Relaxed structures from a DFT study of an O vacancy near the interface of amorphous Al2O3 on bixbyite In2O3(001)

They can include metastable forms and reference structures, such as a clean host or a free molecule. Learned potentials proposed many of the starting structures, and made any amorphous part.

A reaction's end (Al44H2In48O137, charge +2), relaxed in r2SCAN:
231
Lattice="10.1571 0 0 0 10.1571 0 0 0 26.5713" pbc="T T T"
O 6.516 4.049 0.106
O 1.987 4.539 0.274
O 3.898 9.481 0.34
In 2.697 7.78 0.931
In 0.231 9.841 1.044
In 7.899 2.71 1.095
In 0.101 4.982 1.058
In 7.615 7.77 1.124
In 5.311 0.587 1.231
In 2.724 2.8 1.219
In 5.362 5.446 1.242
O 9.338 1.256 2.078
O 1.215 6.451 2.133
O 6.328 9.114 2.125
O 4.22 4.05 2.22
O 4.022 6.81 2.329
O 1.739 9.184 2.4
O 3.686 1.355 2.534
O 8.763 4.15 2.463
O 6.806 6.357 2.51
O 9.09 8.674 2.454
O 6.527 1.759 2.613
O 1.4 3.644 2.677
In 7.848 0.14 3.296
In 2.671 5.265 3.292
In 9.996 2.692 3.65
In 0.502 7.786 3.624
In 5.532 7.781 3.643
In 4.939 2.695 3.738
In 2.683 0.177 3.961
In 7.816 5.249 4.026
O 1.371 1.73 4.824
O 6.459 3.709 4.807
O 9.13 6.834 4.786
O 4.029 8.752 4.757
O 6.814 9.219 4.846
O 8.764 1.287 4.852
O 3.676 4.167 4.898
O 1.756 6.382 4.878
O 9.229 4.058 5.241
O 6.34 6.467 5.222
O 1.278 9.136 5.196
O 4.114 1.363 5.27
In 0.189 0.527 6.184
In 2.704 2.736 6.195
In 7.798 2.726 6.179
In 5.237 4.93 6.197
In 0.179 5.617 6.186
In 2.693 7.813 6.19
In 7.777 7.8 6.171
In 5.246 9.991 6.175
O 6.353 1.393 7.156
O 1.288 4.09 7.187
O 4.124 6.467 7.184
O 9.23 9.141 7.153
O 6.818 4.159 7.535
O 8.76 6.396 7.542
O 1.743 1.322 7.601
O 9.148 1.766 7.602
O 6.438 8.779 7.611
O 3.666 9.23 7.567
O 4.031 3.691 7.674
O 1.369 6.871 7.655
In 7.807 0.19 8.294
In 2.704 5.29 8.388
In 0.503 2.755 8.718
In 5.602 2.761 8.717
In 4.897 7.801 8.715
In 9.975 7.814 8.732
In 2.708 0.207 9.104
In 7.783 5.28 9.054
O 6.939 1.371 9.844
O 6.437 6.85 9.841
O 9.135 3.706 9.864
O 1.722 4.196 9.948
O 8.704 9.239 9.901
O 4.092 1.75 9.993
O 3.649 6.416 9.963
O 1.332 8.819 9.971
O 6.365 4.097 10.296
O 9.22 6.469 10.309
O 4.119 9.183 10.339
O 1.285 1.414 10.379
In 5.494 0.469 11.047
In 0.029 10.08 11.197
In 2.688 2.819 11.263
In 7.782 2.788 11.282
In 0.149 4.936 11.279
In 5.255 5.636 11.27
In 2.705 7.825 11.293
In 7.793 7.767 11.284
O 4.147 4.056 12.219
O 6.386 9.135 12.191
O 1.24 6.527 12.326
O 9.151 1.405 12.371
H 3.583 0.623 12.494
O 6.34 1.784 12.566
O 8.742 4.169 12.629
O 6.789 6.394 12.621
O 9.257 8.774 12.617
O 1.355 3.743 12.719
O 4.023 6.883 12.693
H 2.066 9.253 12.666
O 3.311 1.403 12.996
In 7.722 0.112 13.429
In 2.699 5.342 13.448
In 4.94 2.802 13.84
In 9.994 2.802 13.892
In 0.321 7.571 13.946
In 5.492 7.739 13.958
In 7.794 5.295 14.163
In 2.393 0.046 14.495
O 3.724 4.233 14.846
O 8.773 6.969 14.92
O 6.93 8.989 14.883
O 4.103 9.058 14.957
O 0.973 1.565 15.148
O 6.667 3.57 15.076
O 1.891 6.525 15.133
O 8.571 1.142 15.191
O 5.671 1.278 15.193
O 0.744 9.178 15.169
O 9.284 4.17 15.317
O 5.992 6.095 15.261
Al 7.148 1.988 15.789
Al 7.93 8.105 15.987
Al 4.721 0.116 16.098
Al 9.959 0.265 16.102
O 3.224 1.071 16.307
Al 6.041 4.724 16.316
O 1.54 3.874 16.432
Al 3.129 4.656 16.436
Al 1.821 2.07 16.769
Al 10.107 4.695 16.756
Al 1.671 7.033 16.82
O 9.069 9.068 16.964
O 4.671 3.939 17.149
O 0.059 6.407 17.241
O 7.48 4.823 17.412
O 7.013 7.538 17.35
O 7.237 2.024 17.54
O 0.545 1.064 17.568
O 2.895 5.976 17.612
O 5.563 9.848 17.555
O 1.457 8.422 17.923
O 9.726 3.848 18.338
Al 7.595 6.284 18.416
Al 9.838 8.143 18.369
O 2.433 2.776 18.451
Al 7.968 3.378 18.462
Al 4.171 3.116 18.635
Al 5.832 8.241 18.577
Al 6.484 0.758 18.713
O 4.11 7.93 18.913
Al 0.737 0.694 19.312
Al 2.58 8.684 19.293
O 4.977 1.713 19.377
Al 1.075 3.574 19.38
Al 3.361 6.172 19.441
O 6.19 6.543 19.389
O 8.889 6.951 19.451
O 6.803 9.36 19.591
O 9.749 9.506 19.622
O 2.441 0.227 19.728
O 6.88 3.865 19.723
O 4.272 4.513 19.682
O 7.703 1.424 19.989
O 0.317 2.178 20.211
O 1.855 4.891 20.22
O 2.086 7.31 20.26
Al 5.955 5.29 20.614
Al 8.224 9.815 20.664
Al 3.946 0.962 20.793
Al 6.52 2.534 20.942
O 4.291 6.26 21.197
Al 8.577 6.777 21.269
O 3.121 2.449 21.506
Al 3.73 4.2 21.459
Al 9.316 2.262 21.627
Al 1.662 6.16 21.631
O 5.565 1.2 21.739
O 7.328 5.656 21.724
O 5.472 3.926 21.812
O 7.898 8.362 21.799
O 3.744 9.488 21.766
O 9.173 0.524 22.012
O 10.06 6.108 22.006
O 7.795 2.939 22.099
Al 4.004 7.712 22.2
O 0.182 3.392 22.538
O 2.514 4.665 22.672
Al 1.859 2.848 22.835
O 2.407 7.348 22.843
O 1.499 0.968 22.934
Al 6.964 4.223 23.099
Al 2.941 10.147 23.203
Al 0.017 0.063 23.399
Al 9.972 4.96 23.42
Al 6.958 8.289 23.354
Al 5.747 1.175 23.491
O 5.233 7.736 23.484
O 0.126 8.561 23.945
O 6.919 10.016 23.986
O 4.117 0.925 24.112
O 6.192 2.724 24.161
O 8.448 4.66 24.177
O 6.143 5.392 24.161
O 7.969 7.364 24.435
Al 1.77 7.701 24.533
O 1.709 3.147 24.612
O 0.881 5.871 24.562
O 2.51 9.348 24.656
O 9.515 1.06 24.771
Al 4.853 6.362 24.886
Al 2.357 4.879 25.161
O 4.137 4.592 25.306
Al 7.503 5.785 25.272
Al 7.948 0.361 25.372
O 3.155 6.813 25.435
Al 9.465 7.771 25.391
Al 0.497 2.254 25.567
Al 5.299 3.279 25.571
Al 3.248 0.478 25.746
O 6.04 6.747 26.282
O 0.896 8.074 26.319
O 8.632 9.154 26.299
O 4.248 2.017 26.425
O 1.617 1.173 26.524
O 6.968 1.187 26.511
O 9.624 3.237 26.547
O 8.811 6.344 26.543

A reaction's end (Al44H2In48O137, charge +2), relaxed in r2SCAN:
231
Lattice="10.1571 0 0 0 10.1571 0 0 0 26.5713" pbc="T T T"
O 6.515 4.037 0.112
O 1.985 4.537 0.273
O 3.892 9.471 0.339
In 2.691 7.771 0.934
In 0.227 9.835 1.049
In 7.893 2.698 1.099
In 0.097 4.968 1.065
In 7.613 7.758 1.124
In 5.305 0.574 1.232
In 2.718 2.791 1.219
In 5.356 5.433 1.237
O 9.328 1.244 2.084
O 1.208 6.439 2.136
O 6.32 9.098 2.12
O 4.213 4.037 2.22
O 4.013 6.794 2.323
O 1.728 9.168 2.402
O 3.671 1.338 2.532
O 8.754 4.136 2.468
O 6.799 6.343 2.508
O 9.082 8.663 2.456
O 6.516 1.744 2.612
O 1.386 3.628 2.676
In 7.835 0.125 3.299
In 2.662 5.247 3.294
In 0.486 7.766 3.628
In 5.52 7.762 3.639
In 4.923 2.675 3.737
In 9.982 2.675 3.658
In 2.664 0.155 3.963
In 7.796 5.226 4.029
O 1.345 1.697 4.827
O 6.443 3.681 4.811
O 9.114 6.811 4.786
O 4.007 8.723 4.752
O 6.794 9.199 4.838
O 8.742 1.269 4.862
O 3.655 4.138 4.896
O 1.734 6.353 4.883
O 9.206 4.032 5.248
O 6.323 6.441 5.219
O 1.254 9.11 5.204
O 4.093 1.333 5.263
In 0.151 0.495 6.197
In 2.682 2.696 6.189
In 7.775 2.7 6.196
In 5.222 4.897 6.198
In 0.157 5.589 6.187
In 2.671 7.782 6.193
In 7.76 7.781 6.163
In 5.221 9.962 6.166
O 6.316 1.367 7.159
O 1.257 4.047 7.182
O 4.101 6.435 7.17
O 9.186 9.121 7.167
O 6.786 4.119 7.549
O 8.731 6.36 7.536
O 1.705 1.286 7.599
O 9.104 1.73 7.636
O 6.41 8.747 7.589
O 3.639 9.199 7.565
O 4.014 3.64 7.654
O 1.351 6.831 7.673
In 7.72 0.178 8.33
In 2.685 5.212 8.358
In 0.482 2.725 8.73
In 5.56 2.701 8.744
In 4.894 7.778 8.696
In 9.93 7.776 8.72
In 2.678 0.179 9.101
In 7.755 5.249 9.056
O 6.418 6.832 9.846
O 6.79 1.283 9.926
O 9.105 3.676 9.866
O 3.693 6.294 9.897
O 8.635 9.193 9.874
O 4.007 1.737 9.967
O 1.704 4.154 9.969
O 1.273 8.779 9.99
O 6.34 4.07 10.294
O 9.182 6.449 10.318
O 4.043 9.124 10.342
O 1.239 1.376 10.382
In 2.682 7.641 11.103
In 10.063 10.097 11.117
In 5.219 0.52 11.289
In 7.739 2.748 11.264
In 2.666 2.754 11.335
In 0.124 4.917 11.274
In 5.262 5.605 11.284
In 7.738 7.775 11.287
O 4.119 4.081 12.229
O 6.323 9.147 12.225
O 1.234 6.566 12.312
H 2.353 9.838 12.256
O 9.14 1.412 12.357
H 1.841 9.346 12.53
O 6.376 1.819 12.629
O 8.713 4.168 12.622
O 6.756 6.403 12.635
O 9.234 8.778 12.588
O 1.336 3.769 12.74
O 3.981 6.93 12.658
O 3.51 1.327 12.867
In 7.695 0.14 13.42
In 2.696 5.366 13.453
In 4.902 2.788 13.84
In 9.956 2.826 13.888
In 5.466 7.787 13.945
In 0.322 7.612 13.956
In 7.79 5.314 14.156
In 2.561 0.33 14.484
O 3.749 4.288 14.858
O 8.786 6.985 14.906
O 6.934 9.019 14.892
O 0.848 9.376 14.889
O 4.097 9.112 14.984
O 6.673 3.61 15.077
O 1.886 6.592 15.12
O 8.62 1.203 15.159
O 5.713 1.299 15.217
O 1.035 1.696 15.164
O 9.299 4.211 15.325
O 6.006 6.161 15.291
Al 7.186 2.033 15.781
Al 10.047 0.315 16.014
Al 7.957 8.135 15.965
Al 4.769 0.143 16.125
Al 6.06 4.763 16.314
O 3.301 1.179 16.351
O 1.573 3.943 16.473
Al 3.178 4.677 16.458
Al 1.852 2.139 16.802
Al 10.126 4.733 16.762
Al 1.727 7.046 16.823
O 9.198 9.071 16.841
O 4.707 3.959 17.161
O 0.1 6.444 17.249
O 7.504 4.857 17.412
O 7.101 7.606 17.379
O 0.588 1.081 17.537
O 7.278 2.044 17.538
O 2.958 6.014 17.61
O 5.598 9.866 17.576
O 1.507 8.458 17.887
O 9.748 3.882 18.343
Al 9.876 8.153 18.322
Al 7.63 6.312 18.419
O 2.457 2.807 18.473
Al 7.99 3.409 18.457
Al 4.202 3.135 18.642
Al 5.869 8.268 18.588
Al 6.519 0.785 18.722
O 4.146 7.964 18.925
Al 0.755 0.711 19.284
Al 2.605 8.707 19.282
O 5.006 1.733 19.383
Al 1.092 3.597 19.394
Al 3.415 6.211 19.445
O 6.209 6.556 19.373
O 8.926 6.97 19.448
O 6.829 9.384 19.605
O 9.761 9.522 19.572
O 2.458 0.248 19.719
O 6.898 3.877 19.72
O 4.297 4.536 19.683
O 7.732 1.442 19.997
O 0.33 2.187 20.193
O 1.884 4.9 20.24
O 2.102 7.323 20.235
Al 5.976 5.302 20.609
Al 8.257 9.821 20.659
Al 3.962 0.976 20.794
Al 6.532 2.546 20.943
O 4.315 6.288 21.192
Al 8.602 6.788 21.262
O 3.134 2.461 21.504
Al 3.739 4.213 21.457
Al 9.325 2.268 21.609
Al 1.679 6.177 21.622
O 5.578 1.212 21.741
O 7.348 5.669 21.715
O 5.486 3.941 21.808
O 7.925 8.37 21.797
O 3.755 9.503 21.762
O 9.204 0.527 21.999
O 10.081 6.118 22.001
O 7.807 2.945 22.102
Al 4.021 7.731 22.203
O 0.197 3.403 22.516
O 2.538 4.675 22.685
Al 1.87 2.859 22.835
O 2.418 7.362 22.83
O 1.512 0.979 22.936
Al 6.974 4.225 23.102
Al 2.951 0.001 23.201
Al 6.975 8.294 23.348
Al 0.03 0.07 23.399
Al 9.985 4.965 23.412
Al 5.759 1.179 23.491
O 5.25 7.746 23.484
O 0.134 8.566 23.943
O 6.934 10.02 23.978
O 4.129 0.926 24.115
O 6.198 2.729 24.161
O 8.461 4.665 24.171
O 6.152 5.397 24.155
O 7.98 7.367 24.432
Al 1.778 7.703 24.525
O 1.702 3.156 24.609
O 0.888 5.881 24.556
O 2.518 9.349 24.648
O 9.518 1.062 24.766
Al 4.863 6.361 24.886
Al 2.365 4.885 25.161
O 4.147 4.59 25.317
Al 7.513 5.79 25.266
Al 7.955 0.358 25.372
O 3.161 6.809 25.423
Al 9.476 7.771 25.391
Al 0.497 2.256 25.566
Al 5.301 3.268 25.577
Al 3.249 0.473 25.747
O 6.047 6.741 26.281
O 0.904 8.074 26.317
O 8.639 9.152 26.299
O 4.246 2.009 26.427
O 1.615 1.171 26.52
O 6.965 1.179 26.507
O 8.816 6.341 26.541
O 9.619 3.229 26.551

A reaction's end (Al44H2In48O137, charge +2), relaxed in r2SCAN:
231
Lattice="10.1571 0 0 0 10.1571 0 0 0 26.5713" pbc="T T T"
O 6.511 4.05 0.109
O 1.982 4.538 0.279
O 3.891 9.481 0.34
In 2.687 7.784 0.941
In 7.891 2.71 1.105
In 0.096 4.976 1.076
In 7.614 7.77 1.132
In 0.224 9.847 1.056
In 5.302 0.586 1.238
In 2.717 2.799 1.229
In 5.361 5.447 1.25
O 9.327 1.259 2.086
O 1.206 6.455 2.136
O 6.321 9.113 2.124
O 4.213 4.05 2.22
O 4.015 6.809 2.327
O 1.728 9.186 2.405
O 3.673 1.352 2.538
O 8.749 4.152 2.473
O 6.801 6.359 2.516
O 9.082 8.678 2.459
O 6.515 1.76 2.614
O 1.383 3.647 2.678
In 7.835 0.141 3.307
In 2.662 5.266 3.299
In 0.488 7.784 3.635
In 4.927 2.696 3.747
In 9.981 2.693 3.667
In 5.521 7.783 3.65
In 2.664 0.178 3.975
In 7.799 5.247 4.042
O 1.349 1.724 4.832
O 6.445 3.705 4.818
O 9.112 6.835 4.797
O 4.009 8.749 4.755
O 6.795 9.219 4.846
O 8.744 1.289 4.864
O 3.66 4.165 4.897
O 1.738 6.378 4.881
O 6.323 6.466 5.228
O 1.251 9.133 5.205
O 4.096 1.362 5.271
O 9.211 4.054 5.254
In 0.153 0.518 6.204
In 2.685 2.734 6.2
In 7.778 2.722 6.204
In 5.22 4.928 6.212
In 0.161 5.614 6.198
In 2.673 7.808 6.198
In 7.758 7.805 6.184
In 5.226 9.99 6.18
O 6.327 1.391 7.17
O 1.268 4.085 7.195
O 4.104 6.469 7.192
O 9.188 9.146 7.182
O 8.735 6.389 7.549
O 1.712 1.315 7.591
O 9.108 1.753 7.638
O 6.794 4.149 7.551
O 6.41 8.776 7.61
O 3.637 9.235 7.555
O 4.017 3.692 7.664
O 1.346 6.86 7.662
In 7.735 0.198 8.356
In 2.69 5.276 8.399
In 0.492 2.744 8.725
In 5.568 2.737 8.741
In 4.87 7.824 8.722
In 9.944 7.805 8.736
In 2.686 0.214 9.096
In 7.754 5.28 9.064
O 6.411 6.862 9.843
O 6.799 1.314 9.935
O 4.017 1.782 9.937
O 9.113 3.696 9.859
O 8.674 9.235 9.916
O 1.717 4.168 9.964
O 3.632 6.415 9.959
O 1.301 8.809 9.961
O 6.348 4.1 10.302
O 9.182 6.474 10.33
O 4.082 9.191 10.327
O 1.244 1.41 10.375
In 0.141 4.919 11.249
In 0.01 10.073 11.173
In 5.214 0.571 11.289
In 2.683 2.769 11.318
In 7.763 2.758 11.252
In 5.237 5.648 11.259
In 2.699 7.839 11.265
In 7.732 7.81 11.276
O 4.131 4.11 12.223
O 6.312 9.169 12.221
O 1.253 6.502 12.283
O 9.169 1.382 12.399
O 6.411 1.854 12.636
O 8.731 4.171 12.612
O 6.765 6.418 12.623
O 9.247 8.773 12.633
H 1.998 9.323 12.632
O 1.354 3.753 12.743
O 4.002 6.926 12.694
O 3.591 1.394 12.822
In 7.64 0.169 13.419
In 2.723 5.354 13.435
In 4.901 2.803 13.833
In 9.976 2.828 13.872
In 0.277 7.427 13.882
In 5.482 7.775 13.944
H 0.129 9.737 13.984
In 7.751 5.283 14.134
In 2.561 0.215 14.238
O 0.557 9.373 14.784
O 3.747 4.295 14.871
O 8.765 6.934 14.925
O 6.944 9.005 14.887
O 4.07 9.073 14.954
O 1.006 1.581 15.106
O 6.642 3.597 15.085
O 1.852 6.641 15.104
O 8.57 1.194 15.197
O 5.687 1.27 15.197
O 9.268 4.176 15.31
O 6.005 6.147 15.289
Al 7.133 2.022 15.788
Al 7.951 8.11 15.963
Al 4.715 0.119 16.091
Al 9.934 0.361 16.095
O 3.24 1.114 16.238
Al 6.043 4.757 16.32
O 1.538 3.889 16.408
Al 3.159 4.6 16.476
Al 1.841 2.082 16.727
Al 10.092 4.69 16.747
Al 1.7 6.988 16.829
O 9.175 9.056 16.875
O 4.706 3.922 17.168
O 0.077 6.396 17.25
O 7.491 4.84 17.414
O 7.082 7.586 17.371
O 0.566 1.087 17.544
O 7.242 2.028 17.541
O 2.923 5.952 17.602
O 5.55 9.851 17.557
O 1.489 8.43 17.856
O 9.728 3.842 18.327
Al 9.865 8.137 18.339
O 2.451 2.798 18.417
Al 7.621 6.299 18.416
Al 7.967 3.387 18.459
Al 5.844 8.247 18.57
Al 6.484 0.764 18.71
Al 4.191 3.112 18.65
O 4.121 7.921 18.893
Al 0.75 0.703 19.296
Al 2.595 8.688 19.255
O 4.983 1.706 19.381
Al 1.085 3.582 19.361
Al 3.367 6.172 19.444
O 6.201 6.543 19.37
O 8.915 6.962 19.449
O 6.81 9.367 19.586
O 9.756 9.514 19.575
O 2.451 0.229 19.698
O 6.878 3.864 19.721
O 4.278 4.513 19.69
O 7.713 1.428 19.986
O 0.334 2.183 20.194
O 1.854 4.911 20.187
O 2.079 7.323 20.225
Al 5.965 5.298 20.609
Al 8.237 9.818 20.652
Al 3.96 0.96 20.797
Al 6.532 2.536 20.947
O 4.298 6.278 21.184
Al 8.591 6.785 21.267
O 3.13 2.449 21.498
Al 3.749 4.196 21.465
Al 9.327 2.265 21.614
Al 1.667 6.168 21.614
O 5.575 1.205 21.743
O 7.339 5.663 21.712
O 5.486 3.934 21.815
O 7.909 8.37 21.792
O 3.746 9.498 21.76
O 9.196 0.524 21.992
O 10.071 6.114 22
O 7.807 2.941 22.099
Al 4.011 7.722 22.2
O 0.189 3.401 22.518
O 2.516 4.67 22.644
Al 1.862 2.857 22.83
O 2.408 7.356 22.825
O 1.504 0.977 22.931
Al 6.974 4.224 23.105
Al 2.944 10.156 23.201
Al 0.021 0.07 23.398
Al 9.983 4.964 23.416
Al 6.967 8.296 23.351
Al 5.754 1.179 23.496
O 5.242 7.744 23.478
O 0.129 8.568 23.942
O 6.928 10.022 23.982
O 4.12 0.931 24.111
O 6.196 2.73 24.162
O 8.458 4.668 24.172
O 6.151 5.4 24.155
O 7.976 7.371 24.431
Al 1.773 7.703 24.527
O 1.699 3.164 24.603
O 0.891 5.879 24.553
O 2.516 9.349 24.649
O 9.514 1.07 24.762
Al 4.857 6.359 24.887
Al 2.359 4.891 25.174
O 4.138 4.59 25.293
Al 7.508 5.793 25.272
Al 7.951 0.368 25.375
O 3.157 6.81 25.425
Al 9.469 7.78 25.395
Al 0.494 2.265 25.567
Al 5.297 3.275 25.576
Al 3.244 0.48 25.748
O 6.041 6.745 26.281
O 0.901 8.079 26.314
O 8.635 9.161 26.3
O 4.242 2.017 26.425
O 1.612 1.178 26.518
O 6.961 1.191 26.509
O 8.812 6.35 26.543
O 9.616 3.24 26.551

A reaction's end (Al44H2In48O137, charge +2), relaxed in r2SCAN:
231
Lattice="10.1571 0 0 0 10.1571 0 0 0 26.5713" pbc="T T T"
O 6.507 4.04 0.117
O 1.978 4.538 0.276
O 3.887 9.478 0.34
In 2.686 7.779 0.939
In 7.886 2.703 1.105
In 0.09 4.972 1.066
In 7.605 7.764 1.127
In 0.22 9.842 1.052
In 5.298 0.58 1.236
In 2.711 2.794 1.222
In 5.351 5.438 1.242
O 9.32 1.25 2.087
O 1.198 6.446 2.134
O 6.312 9.104 2.127
O 4.205 4.042 2.22
O 4.008 6.8 2.326
O 1.72 9.175 2.406
O 3.664 1.344 2.537
O 8.747 4.145 2.472
O 6.792 6.35 2.514
O 9.073 8.669 2.457
O 6.509 1.749 2.617
O 1.379 3.634 2.677
In 7.827 0.129 3.303
In 2.654 5.254 3.291
In 0.475 7.772 3.629
In 5.513 7.77 3.646
In 4.915 2.683 3.741
In 9.975 2.683 3.661
In 2.654 0.166 3.971
In 7.788 5.235 4.036
O 1.337 1.708 4.833
O 6.434 3.692 4.81
O 9.101 6.824 4.797
O 3.999 8.735 4.754
O 6.788 9.206 4.85
O 8.737 1.271 4.863
O 3.646 4.15 4.895
O 1.724 6.361 4.877
O 6.311 6.453 5.229
O 1.236 9.118 5.205
O 4.085 1.347 5.273
O 9.199 4.039 5.251
In 0.139 0.501 6.202
In 2.671 2.717 6.195
In 7.765 2.7 6.191
In 5.206 4.912 6.201
In 0.15 5.598 6.19
In 2.658 7.788 6.187
In 7.746 7.791 6.184
In 5.215 9.973 6.177
O 6.321 1.368 7.164
O 1.252 4.064 7.194
O 4.083 6.446 7.185
O 9.177 9.129 7.204
O 6.781 4.125 7.532
O 8.725 6.373 7.543
O 3.616 9.214 7.55
O 1.693 1.295 7.593
O 9.092 1.736 7.638
O 6.4 8.761 7.619
O 4 3.675 7.659
O 1.335 6.842 7.66
In 7.733 0.176 8.365
In 2.668 5.251 8.398
In 0.479 2.723 8.724
In 5.548 2.71 8.719
In 4.841 7.799 8.704
In 9.936 7.779 8.741
In 7.753 5.243 9.039
In 2.647 0.174 9.09
O 6.383 6.821 9.805
O 6.776 1.289 9.918
O 3.984 1.744 9.905
O 9.107 3.676 9.858
O 1.695 4.149 9.973
O 3.611 6.386 9.957
O 1.268 8.773 9.988
O 8.679 9.217 9.967
O 6.345 4.074 10.268
O 9.171 6.438 10.32
O 4.058 9.152 10.318
O 1.207 1.373 10.382
In 7.757 2.732 11.215
In 5.229 5.602 11.235
In 7.672 7.775 11.211
In 5.178 0.546 11.251
In 2.657 2.711 11.304
In 0.124 4.902 11.277
In 2.686 7.804 11.271
In 0.013 10.033 11.251
O 4.12 4.05 12.165
O 6.34 9.202 12.207
O 9.072 1.275 12.41
O 1.271 6.466 12.371
H 1.879 9.289 12.548
O 6.318 1.933 12.559
O 8.729 4.094 12.621
O 6.775 6.383 12.592
O 1.331 3.687 12.726
O 4.016 6.894 12.682
O 9.27 8.463 12.661
O 3.582 1.325 12.823
In 2.757 5.259 13.356
H 8.65 8.522 13.42
In 7.405 0.373 13.523
In 9.973 2.746 13.889
In 4.867 2.759 13.858
In 5.519 7.738 13.917
In 7.804 5.268 14.125
In 0.541 7.428 14.086
In 2.538 0.136 14.245
O 7.173 8.857 14.714
O 3.769 4.255 14.816
O 8.907 6.869 14.923
O 4.189 9.095 14.913
O 5.893 1.173 15.123
O 1.069 1.543 15.071
O 6.638 3.578 15.088
O 0.935 9.177 15.075
O 8.656 1.183 15.205
O 9.257 4.102 15.338
O 6.071 6.141 15.262
O 2.093 6.396 15.285
Al 7.255 2.066 15.821
Al 10.094 0.241 16.019
Al 8.044 8.038 15.961
Al 4.777 0.152 16.062
O 3.37 1.22 16.173
Al 3.1 4.794 16.349
Al 6.051 4.759 16.313
O 1.565 3.886 16.4
Al 1.905 2.098 16.705
Al 10.123 4.679 16.741
Al 1.724 7.022 16.929
O 9.193 9.042 16.875
O 4.654 4.025 17.125
O 0.096 6.396 17.231
O 7.093 7.586 17.347
O 7.498 4.848 17.413
O 0.648 1.051 17.499
O 5.593 9.873 17.53
O 7.253 2.064 17.559
O 2.921 5.969 17.703
O 1.483 8.433 17.968
O 9.751 3.862 18.335
O 2.45 2.783 18.434
Al 7.627 6.307 18.416
Al 9.857 8.182 18.37
Al 7.993 3.413 18.479
Al 4.179 3.167 18.598
Al 5.864 8.269 18.564
Al 6.49 0.793 18.713
O 4.143 7.968 18.921
Al 0.775 0.724 19.262
Al 2.614 8.7 19.336
O 4.987 1.752 19.356
Al 1.109 3.587 19.373
O 6.21 6.564 19.368
Al 3.417 6.192 19.474
O 8.921 6.981 19.45
O 6.822 9.391 19.578
O 9.753 9.558 19.582
O 2.466 0.251 19.723
O 6.911 3.901 19.736
O 4.302 4.524 19.694
O 7.715 1.452 19.991
O 0.333 2.187 20.184
O 1.883 4.882 20.252
O 2.126 7.313 20.283
Al 5.975 5.316 20.618
Al 8.24 9.845 20.656
Al 3.961 0.987 20.78
Al 6.534 2.561 20.945
O 4.335 6.288 21.198
Al 8.6 6.8 21.273
O 3.132 2.455 21.512
Al 3.744 4.196 21.46
Al 9.332 2.276 21.61
Al 1.682 6.157 21.647
O 5.576 1.217 21.728
O 7.344 5.684 21.725
O 5.492 3.942 21.817
O 7.913 8.386 21.79
O 3.751 9.501 21.757
O 9.191 0.539 22.002
O 10.077 6.12 22.007
O 7.812 2.952 22.104
Al 4.019 7.728 22.208
O 0.199 3.409 22.52
O 2.547 4.671 22.691
Al 1.869 2.859 22.841
O 1.504 0.98 22.935
O 2.425 7.351 22.85
Al 6.971 4.228 23.108
Al 2.946 0.004 23.195
Al 6.968 8.301 23.347
Al 0.021 0.075 23.399
Al 9.977 4.967 23.418
Al 5.753 1.185 23.484
O 5.245 7.751 23.49
O 0.131 8.571 23.942
O 6.927 10.027 23.976
O 4.123 0.933 24.107
O 6.194 2.731 24.162
O 8.455 4.669 24.178
O 6.147 5.401 24.16
O 7.976 7.374 24.428
Al 1.776 7.708 24.535
O 1.7 3.155 24.614
O 0.888 5.878 24.557
O 2.517 9.355 24.646
O 9.512 1.067 24.768
Al 4.857 6.367 24.891
Al 2.361 4.885 25.166
O 4.142 4.595 25.319
Al 7.508 5.799 25.268
Al 7.947 0.367 25.373
O 3.158 6.815 25.439
Al 9.468 7.781 25.392
Al 0.491 2.259 25.57
Al 5.296 3.272 25.578
Al 3.245 0.479 25.744
O 6.044 6.746 26.285
O 0.898 8.081 26.316
O 8.63 9.159 26.3
O 4.239 2.012 26.425
O 1.609 1.173 26.523
O 6.957 1.185 26.511
O 8.811 6.35 26.54
O 9.612 3.232 26.553
